Relaxed point defects in Au2In3 (P63/mmc)

Each is one defect in a periodic cell, named by the atoms that it adds and removes. Nearby atoms may have rearranged, and its site needn't be the most stable one. Unless it was free, the lattice is the bulk crystal's, which may come from another functional.

One Au vacancy (Au27In42), relaxed in r2SCAN:
69
Lattice="-11.1558 3.8645 0 2.2312 -11.5935 0 0 0 13.4342" pbc="T T T"
In -2.262 -6.444 0.937
In 0.018 -2.602 0.937
In -4.449 -2.548 0.937
In 0.24 -10.176 1.043
In -6.925 -6.298 1.043
In -8.933 -2.848 1.043
In -6.694 1.288 0.951
Au -2.172 -9.048 1.93
Au -4.52 -5.151 1.929
Au 0.027 -5.204 1.929
Au -6.75 -1.324 1.93
Au -2.2 -1.239 1.929
Au -8.928 2.643 1.93
In 0.032 -7.754 3.342
In -8.919 -7.689 3.342
In -4.442 -7.726 3.333
In -6.731 -3.88 3.342
In -2.231 -3.864 3.316
In -8.937 0.017 3.333
In -4.471 -0.019 3.333
Au -8.925 -5.153 4.61
Au -2.241 -9.026 4.751
Au -4.448 -5.147 4.751
Au -0.012 -5.143 4.751
Au -6.696 -1.275 4.751
Au -2.234 -1.304 4.751
Au -8.912 2.572 4.751
In 0.02 -10.299 5.739
In -6.709 -6.426 5.739
In -8.929 -2.597 5.739
In -2.222 -6.454 5.77
In -4.478 -2.577 5.77
In 0.007 -2.562 5.77
In -6.694 1.288 5.792
In -2.228 -9.02 7.642
In -8.925 -5.153 7.606
In -4.453 -5.158 7.635
In 0 -5.142 7.635
In -6.698 -1.29 7.642
In -2.24 -1.293 7.635
In -8.924 2.581 7.642
Au 0.007 -10.308 8.638
Au -6.695 -6.433 8.638
Au -8.93 -2.581 8.638
Au -2.226 -6.439 8.667
Au -4.464 -2.582 8.667
Au -0.004 -2.573 8.667
Au -6.694 1.288 8.677
In -8.921 -7.724 10.064
In -4.462 -7.724 10.084
In 0.003 -7.735 10.064
In -6.7 -3.864 10.064
In -2.231 -3.864 10.1
In -8.929 -0.002 10.084
In -4.458 -0.002 10.084
Au 0.013 -10.303 11.469
Au -6.701 -6.431 11.469
Au -2.226 -6.449 11.49
Au -8.929 -2.588 11.469
Au -4.472 -2.576 11.49
Au 0.005 -2.568 11.49
Au -6.694 1.288 11.492
In -2.203 -9.046 12.52
In -8.925 -5.153 12.521
In -4.487 -5.168 12.515
In 0.026 -5.166 12.515
In -6.732 -1.298 12.52
In -2.232 -1.259 12.515
In -8.914 2.615 12.52

One In vacancy (Au28In41), relaxed in r2SCAN:
69
Lattice="-11.1558 3.8645 0 2.2312 -11.5935 0 0 0 13.4342" pbc="T T T"
In 0.169 -10.219 0.819
In -6.853 -6.338 0.819
In -8.934 -2.766 0.819
In -6.694 1.288 0.947
In -2.252 -6.452 0.959
In -4.462 -2.552 0.959
In 0.021 -2.589 0.959
Au -2.174 -9.058 1.936
Au -4.509 -5.162 1.939
Au 0.031 -5.188 1.939
Au -6.758 -1.317 1.936
Au -2.216 -1.243 1.939
Au -8.918 2.646 1.936
Au -8.925 -5.153 2.09
In -4.463 -7.721 3.333
In -8.932 -0.004 3.333
In -4.455 -0.004 3.333
In 0 -7.724 3.381
In -6.689 -3.867 3.381
In -2.231 -3.864 3.355
In -0.004 -0.002 3.381
Au -2.239 -8.997 4.753
Au -4.462 -5.159 4.768
Au 0.005 -5.15 4.768
Au -6.673 -1.292 4.753
Au -2.236 -1.285 4.768
Au -8.938 2.56 4.753
Au -8.925 -5.153 4.875
In -0.025 -10.311 5.804
In -6.676 -6.46 5.804
In -2.224 -6.427 5.792
In -8.917 -2.552 5.804
In -4.454 -2.589 5.792
In -0.015 -2.577 5.792
In -6.694 1.288 5.757
In -2.226 -9.013 7.645
In -6.692 -1.295 7.645
In -8.931 2.579 7.645
In -8.925 -5.153 7.706
In -4.441 -5.183 7.669
In 0.015 -5.119 7.669
In -2.268 -1.292 7.669
Au -6.694 1.288 8.64
Au -0.01 -10.312 8.691
Au -2.176 -6.452 8.681
Au -6.682 -6.446 8.691
Au -8.926 -2.564 8.691
Au -4.5 -2.619 8.681
Au -0.018 -2.523 8.681
In -4.426 -7.759 10.045
In -8.917 0.047 10.045
In -4.507 -0.017 10.045
In -2.231 -3.864 10.081
In -8.919 -7.705 10.153
In 0.018 -7.746 10.153
In -6.717 -3.872 10.153
Au 0.006 -10.311 11.479
Au -6.692 -6.433 11.479
Au -2.285 -6.435 11.502
Au -8.932 -2.579 11.479
Au 0.022 -2.626 11.502
Au -4.431 -2.532 11.502
Au -6.694 1.288 11.497
In -2.209 -9.025 12.515
In -0.013 -5.203 12.518
In -4.499 -5.116 12.518
In -6.712 -1.304 12.515
In -2.181 -1.275 12.518
In -8.929 2.6 12.515
